Relaxed surfaces of IrPt3Ti4Ge4 (P-43m)

Miller indices refer to the conventional cell with roughly a = 5.9 Å. A slab's termination, or an adsorbate's site, needn't be the most stable one. Unless it was free, the lattice is the bulk crystal's, which may come from another functional.

A (111) slab (12 Ge, 3 Ir, 9 Pt and 12 Ti atoms), relaxed in r2SCAN with the first 12 atoms held:
36
Lattice="8.4063 0 0 4.2031 7.2801 0 0 0 23.3299" pbc="T T F"
Ti 2.119 1.223 10.811
Ti 6.287 1.223 10.811
Ti 4.203 4.833 10.811
Ti 8.406 4.853 10.782
Ir 4.203 2.427 11.661
Pt 8.406 2.427 11.661
Pt 6.305 6.067 11.661
Pt 10.508 6.067 11.661
Ge 0 0 12.548
Ge 4.203 0.027 12.51
Ge 2.125 3.626 12.51
Ge 6.281 3.626 12.51
Ti 0 0 7.532
Ti 6.325 3.652 7.535
Ti 10.488 3.652 7.535
Ti 8.406 7.257 7.535
Pt 2.102 1.213 8.207
Pt 6.305 1.213 8.207
Pt 4.203 4.853 8.207
Ir 8.406 4.853 8.267
Ge 4.203 2.427 9.094
Ge 8.406 2.436 9.059
Ge 6.313 6.062 9.059
Ge 10.5 6.062 9.059
Ti 4.203 2.427 14.244
Ti 8.406 2.417 14.26
Ti 6.296 6.072 14.26
Ti 10.517 6.072 14.26
Ir 0 0 15.066
Pt 4.203 0.001 15.069
Pt 2.102 3.64 15.069
Pt 6.304 3.64 15.069
Ge 2.069 1.195 15.679
Ge 6.337 1.195 15.679
Ge 4.203 4.891 15.679
Ge 8.406 4.853 15.696

A (100) slab (16 Ge, 4 Ir, 12 Pt and 16 Ti atoms), relaxed in r2SCAN with the first 20 atoms held:
48
Lattice="8.4063 0 0 0 8.4063 0 0 0 26.5883" pbc="T T F"
Ti 2.084 0 11.796
Ti 6.322 0 11.796
Ge 0 2.078 11.791
Ge 4.203 2.125 11.791
Ti 2.119 4.203 11.796
Ti 6.287 4.203 11.796
Ge 0 6.328 11.791
Ge 4.203 6.281 11.791
Pt 2.102 2.102 13.294
Pt 6.305 2.102 13.294
Pt 2.102 6.305 13.294
Pt 6.305 6.305 13.294
Ge 2.078 0 14.797
Ge 6.328 0 14.797
Ti 0 2.084 14.793
Ti 4.203 2.119 14.793
Ge 2.125 4.203 14.797
Ge 6.281 4.203 14.797
Ti 0 6.322 14.793
Ti 4.203 6.287 14.793
Pt 2.102 2.102 7.599
Pt 2.102 6.305 7.599
Ge 6.305 0 8.79
Ge 6.304 4.203 8.79
Ge 2.07 0 8.865
Ti 8.183 2.049 8.884
Ti 4.427 2.154 8.884
Ge 2.133 4.203 8.865
Ti 4.427 6.252 8.884
Ti 8.183 6.357 8.884
Pt 4.2 0 10.317
Ir 8.397 0 10.312
Pt 0.003 4.203 10.317
Ir 4.212 4.203 10.312
Ir 0.035 0 16.281
Pt 4.177 0 16.277
Pt 0.026 4.203 16.277
Ir 4.168 4.203 16.281
Ti 6.361 0 17.639
Ti 6.248 4.203 17.639
Ti 2.059 0 17.738
Ti 2.144 4.203 17.738
Ge 0.139 2.083 17.802
Ge 4.064 2.12 17.802
Ge 0.139 6.324 17.802
Ge 4.064 6.286 17.802
Pt 6.305 2.102 18.969
Pt 6.305 6.305 18.969

A (311) slab (24 Ge, 6 Ir, 18 Pt and 24 Ti atoms), relaxed in r2SCAN with the first 32 atoms held:
72
Lattice="8.4063 0 0 4.2031 13.9403 0 0 0 26.3232" pbc="T T F"
Ti 2.084 4.441 10.934
Ti 6.322 4.441 10.934
Ti 4.203 11.384 10.919
Ti 8.406 11.416 10.905
Ge 4.203 2.52 11.844
Ge 8.406 2.563 11.824
Ge 6.281 9.498 11.804
Ge 10.531 9.498 11.804
Pt 4.203 5.069 12.267
Ir 8.406 5.069 12.267
Pt 6.305 12.039 12.267
Pt 10.508 12.039 12.267
Ti 2.119 0.639 12.727
Ti 6.287 0.639 12.727
Ti 4.203 7.614 12.697
Ti 8.406 7.583 12.712
Ge 2.078 5.696 13.597
Ge 6.328 5.696 13.597
Ge 4.203 12.659 13.637
Ge 8.406 12.701 13.617
Ir 4.203 1.267 14.06
Pt 8.406 1.267 14.06
Pt 6.305 8.237 14.06
Pt 10.508 8.237 14.06
Ti 4.203 3.781 14.504
Ti 8.406 3.812 14.489
Ti 6.287 10.777 14.519
Ti 10.525 10.777 14.519
Ge 2.125 1.894 15.389
Ge 6.281 1.894 15.389
Ge 4.203 8.899 15.409
Ge 8.406 8.857 15.429
Ti 6.328 11.592 7.808
Ti 10.484 11.592 7.808
Ge 4.203 10.023 8.227
Ge 8.406 10.017 8.213
Ir 8.406 12.635 8.748
Pt 4.203 12.665 8.7
Pt 2.101 5.818 8.813
Pt 6.305 5.818 8.813
Ti 6.273 8.381 9.127
Ti 10.54 8.381 9.127
Ti 8.406 1.194 9.248
Ti 4.203 1.17 9.252
Ge 8.406 6.326 10.023
Ge 4.203 6.371 9.998
Ge 6.315 13.338 10.007
Ge 10.498 13.338 10.007
Pt 2.096 1.928 10.456
Pt 6.31 1.928 10.456
Ir 4.203 8.849 10.495
Pt 8.406 8.85 10.507
Pt 2.099 4.447 15.845
Pt 6.307 4.447 15.845
Ir 4.203 11.395 15.878
Pt 8.406 11.393 15.854
Ti 4.203 13.861 16.225
Ti 8.406 13.931 16.197
Ti 6.316 6.972 16.339
Ti 10.496 6.972 16.339
Ge 4.203 5.27 16.961
Ge 8.406 5.309 16.978
Ge 6.293 11.928 17.316
Ge 10.52 11.928 17.316
Pt 2.097 0.484 17.47
Pt 6.309 0.484 17.47
Pt 4.203 7.732 17.608
Ir 8.406 7.741 17.612
Ti 4.203 10.327 18.114
Ti 8.406 10.289 18.158
Ge 6.331 8.633 18.561
Ge 10.481 8.633 18.561

A (110) slab (12 Ge, 3 Ir, 9 Pt and 12 Ti atoms), relaxed in r2SCAN with the first 12 atoms held:
36
Lattice="5.9441 0 0 0 8.4063 0 0 0 25.2314" pbc="T T F"
Ti 1.474 0 11.594
Ge 4.475 0 11.6
Pt 2.972 2.102 11.577
Ti 1.474 4.203 11.559
Ge 4.475 4.203 11.553
Pt 2.972 6.305 11.577
Ir 0 0 13.678
Ge 1.469 2.078 13.678
Ti 4.471 2.084 13.678
Pt 0 4.203 13.678
Ge 1.469 6.328 13.678
Ti 4.471 6.322 13.678
Ge 4.444 0 7.302
Ti 1.432 0 7.415
Pt 2.933 2.078 7.489
Ti 1.449 4.203 7.455
Ge 4.325 4.203 7.496
Pt 2.933 6.328 7.489
Ir 0.021 4.203 9.444
Pt 0.024 0 9.474
Ge 1.451 2.121 9.507
Ti 4.478 2.102 9.472
Ge 1.451 6.285 9.507
Ti 4.478 6.304 9.472
Ge 4.457 0 15.736
Ti 1.489 0 15.754
Pt 2.996 2.103 15.796
Ti 1.477 4.203 15.781
Ge 4.469 4.203 15.777
Pt 2.996 6.304 15.796
Pt 5.926 0 17.771
Ti 4.485 2.143 17.823
Ir 0.041 4.203 17.757
Ti 4.485 6.263 17.823
Ge 1.385 2.1 17.881
Ge 1.385 6.307 17.881

A (100) slab (8 Ge, 2 Ir, 6 Pt and 8 Ti atoms), relaxed in r2SCAN:
24
Lattice="5.9441 0 0 0 5.9441 0 0 0 26.5883" pbc="T T F"
Pt 2.972 0 7.633
Ge 1.395 1.548 8.804
Ge 4.549 4.396 8.804
Ti 4.554 1.508 8.907
Ti 1.39 4.436 8.907
Ir 0 0 10.327
Pt 2.972 2.972 10.319
Ti 1.476 1.483 11.8
Ge 4.476 1.479 11.807
Ge 1.468 4.465 11.807
Ti 4.468 4.461 11.8
Pt 2.972 0 13.287
Pt 0 2.972 13.302
Ge 1.479 1.468 14.781
Ti 4.461 1.476 14.789
Ti 1.483 4.468 14.789
Ge 4.465 4.476 14.781
Ir 0 0 16.261
Pt 2.972 2.972 16.269
Ti 1.508 1.39 17.681
Ti 4.436 4.554 17.681
Ge 4.396 1.395 17.784
Ge 1.548 4.549 17.784
Pt 0 2.972 18.956

A (210) slab (32 Ge, 8 Ir, 24 Pt and 32 Ti atoms), relaxed in r2SCAN:
96
Lattice="11.8883 0 0 0 13.2915 0 0 0 25.3332" pbc="T T F"
Pt 2.908 1.393 7.559
Ir 11.824 8.024 7.584
Ge 10.463 3.253 8.027
Ge 7.543 9.844 8.005
Ge 1.393 9.934 7.987
Ge 4.367 3.3 8.094
Ti 1.291 3.284 8.164
Ti 10.335 9.832 8.161
Ti 7.853 2.942 8.311
Ti 4.932 9.579 8.308
Pt 11.813 11.906 8.748
Pt 2.874 5.273 8.751
Pt 8.923 5.268 8.784
Pt 6.018 11.877 8.775
Ge 4.484 7.216 9.247
Ge 1.364 0.597 9.338
Ge 7.472 0.609 9.297
Ti 7.365 7.401 9.327
Ti 4.542 0.662 9.35
Ti 10.299 0.784 9.35
Ge 10.343 7.235 9.379
Ti 1.433 7.348 9.371
Ir 5.954 2.652 9.935
Pt 2.99 9.294 9.953
Ir 0.004 2.63 10.09
Pt 8.937 9.262 10.134
Ti 4.454 4.637 10.62
Ti 1.461 11.272 10.639
Ge 1.423 4.639 10.711
Ge 7.38 4.632 10.654
Ti 10.4 4.627 10.697
Ge 4.46 11.268 10.67
Ti 7.425 11.277 10.723
Ge 10.375 11.307 10.727
Pt 5.956 6.641 11.31
Pt 2.98 13.27 11.276
Pt 8.917 0 11.369
Pt 11.875 6.634 11.379
Ge 4.461 2.008 11.943
Ti 1.484 1.969 12.006
Ti 7.421 1.999 11.972
Ge 10.394 1.998 12.04
Ti 4.472 8.643 11.983
Ge 1.466 8.671 11.992
Ge 7.4 8.647 12.07
Ti 10.425 8.645 12.077
Pt 2.952 3.985 12.659
Pt 8.896 3.99 12.674
Ir 5.931 10.62 12.663
Ir 11.875 10.646 12.671
Ge 4.45 5.977 13.293
Ti 7.428 6.006 13.327
Ge 1.455 12.62 13.263
Ti 4.481 12.622 13.256
Ge 7.411 12.596 13.341
Ti 1.477 5.975 13.361
Ge 10.405 5.967 13.391
Ti 10.416 12.624 13.35
Pt 0.012 1.334 14.023
Pt 5.931 1.341 13.954
Pt 2.973 7.975 13.964
Pt 8.924 7.996 14.057
Ti 4.456 3.348 14.636
Ge 7.367 3.336 14.622
Ti 1.481 9.99 14.611
Ge 4.431 9.959 14.606
Ge 1.436 3.343 14.679
Ti 10.398 3.338 14.713
Ti 7.405 9.994 14.694
Ge 10.404 9.999 14.663
Ir 5.949 5.345 15.243
Pt 2.993 12.004 15.199
Ir 0.01 5.323 15.398
Pt 8.934 11.973 15.38
Ti 1.421 0.574 16.006
Ti 7.377 0.627 15.962
Ge 4.399 0.74 15.954
Ti 4.355 7.191 15.983
Ti 10.486 7.313 15.983
Ge 1.528 7.366 16.036
Ge 7.308 7.378 15.995
Ge 10.428 0.759 16.086
Pt 2.979 2.707 16.549
Pt 8.819 2.702 16.582
Pt 0.074 9.389 16.558
Pt 5.869 9.36 16.585
Ti 1.909 5.033 17.022
Ti 10.877 11.687 17.026
Ti 7.235 4.691 17.169
Ge 10.311 4.675 17.239
Ti 4.39 11.435 17.173
Ge 4.519 4.722 17.306
Ge 7.337 11.333 17.346
Ge 1.598 11.422 17.329
Ir 5.88 13.242 17.749
Pt 8.852 6.582 17.775

A (211) slab (20 Ge, 5 Ir, 15 Pt and 20 Ti atoms), relaxed in r2SCAN with the first 18 atoms held:
60
Lattice="8.4063 0 0 0 10.2956 0 0 0 26.8334" pbc="T T F"
Ge 2.125 0.848 12.19
Ge 6.281 0.848 12.19
Pt 2.102 3.432 12.203
Pt 6.305 3.432 12.203
Ti 2.084 6.013 12.214
Ti 6.322 6.013 12.214
Ge 0 4.319 13.417
Ge 4.203 4.28 13.444
Ir 0 6.864 13.417
Pt 4.203 6.864 13.417
Ti 0 9.416 13.417
Ti 4.203 9.445 13.396
Pt 2.102 0 14.63
Pt 6.305 0 14.63
Ti 2.119 2.581 14.64
Ti 6.287 2.581 14.64
Ge 2.078 7.712 14.616
Ge 6.328 7.712 14.616
Pt 6.321 10.292 7.553
Ti 6.349 2.454 7.711
Ti 2.108 2.234 7.818
Ge 0.116 0.727 8.516
Ge 4.125 0.727 8.55
Ir 0.016 3.388 8.645
Pt 4.223 3.427 8.583
Ti 0 5.919 8.708
Ti 4.216 5.956 8.696
Pt 2.109 6.864 9.745
Ti 2.122 9.458 9.732
Ge 2.104 4.292 9.759
Ge 6.332 4.308 9.778
Pt 6.306 6.869 9.753
Ti 6.284 9.413 9.862
Ti 4.206 2.538 11.014
Ti 8.404 2.555 11.016
Ge 0.015 7.718 10.994
Ge 4.192 7.752 10.972
Pt 0.016 10.282 11.003
Ir 4.182 10.284 10.993
Ge 4.204 0.916 15.779
Ge 8.405 0.879 15.81
Pt 0.003 3.437 15.84
Ti 0.025 6.011 15.849
Ir 4.2 3.443 15.87
Ti 4.17 5.989 15.862
Ge 6.288 4.408 16.868
Ge 2.107 4.347 17.08
Pt 2.099 6.936 17.065
Pt 6.303 6.907 17.062
Ti 2.094 9.489 17.088
Ti 6.313 9.499 17.084
Ge 4.206 7.928 17.989
Ge 8.397 7.97 17.997
Pt 4.213 0.171 18.205
Ir 8.4 0.17 18.207
Ti 4.006 2.768 18.231
Ti 0.2 2.735 18.264
Ge 2.083 1.104 19.096
Ge 6.337 1.165 19.069
Pt 6.32 3.642 19.19

A (311) slab (24 Ge, 6 Ir, 18 Pt and 24 Ti atoms), relaxed in r2SCAN with the first 32 atoms held:
72
Lattice="8.4063 0 0 4.2031 13.9403 0 0 0 25.024" pbc="T T F"
Pt 4.203 2.535 10.505
Ir 8.406 2.535 10.505
Pt 6.305 9.505 10.505
Pt 10.508 9.505 10.505
Ti 8.406 5.048 10.949
Ti 4.203 5.08 10.934
Ti 6.322 12.045 10.964
Ti 10.49 12.045 10.964
Ge 2.078 3.161 11.834
Ge 6.328 3.161 11.834
Ge 4.203 10.124 11.874
Ge 8.406 10.167 11.854
Pt 2.102 5.703 12.297
Pt 6.305 5.703 12.297
Pt 4.203 12.673 12.297
Ir 8.406 12.673 12.297
Ti 4.203 1.246 12.742
Ti 8.406 1.278 12.727
Ti 6.287 8.243 12.757
Ti 10.525 8.243 12.757
Ge 4.203 6.365 13.647
Ge 6.328 13.3 13.626
Ge 10.484 13.3 13.626
Ge 8.406 6.322 13.667
Pt 2.102 1.901 14.09
Pt 6.305 1.901 14.09
Ir 4.203 8.871 14.09
Pt 8.406 8.871 14.09
Ti 2.084 4.441 14.549
Ti 6.322 4.441 14.549
Ti 4.203 11.384 14.534
Ti 8.406 11.416 14.519
Ti 2.121 5.258 7.865
Ti 6.285 5.258 7.865
Ti 4.203 12.217 7.889
Ti 8.406 12.237 7.86
Ge 4.203 3.694 8.221
Ge 6.311 10.657 8.217
Ge 10.501 10.658 8.217
Ge 8.406 3.71 8.25
Pt 8.406 6.374 8.734
Pt 6.306 13.334 8.732
Pt 10.506 13.334 8.732
Ir 4.203 6.323 8.78
Ti 2.076 1.979 9.097
Ti 6.331 1.979 9.097
Ti 4.203 8.914 9.098
Ti 8.406 8.954 9.074
Ge 8.406 0.07 10.042
Ge 6.291 7.021 10.027
Ge 10.522 7.021 10.027
Ge 4.203 0.035 10.066
Ge 4.203 2.662 15.411
Ge 8.406 2.689 15.395
Ge 6.286 9.635 15.378
Ge 10.527 9.635 15.378
Pt 4.203 5.156 15.886
Ir 8.406 5.171 15.9
Pt 6.303 12.122 15.881
Pt 10.51 12.122 15.881
Ti 2.161 0.702 16.316
Ti 6.245 0.701 16.316
Ti 8.406 7.624 16.293
Ti 4.203 7.691 16.262
Ge 2.081 5.807 17.066
Ge 6.325 5.807 17.066
Ge 4.203 12.825 17.072
Ge 8.406 12.815 17.084
Ir 4.203 1.286 17.469
Pt 8.406 1.332 17.466
Pt 6.31 8.273 17.48
Pt 10.503 8.273 17.48
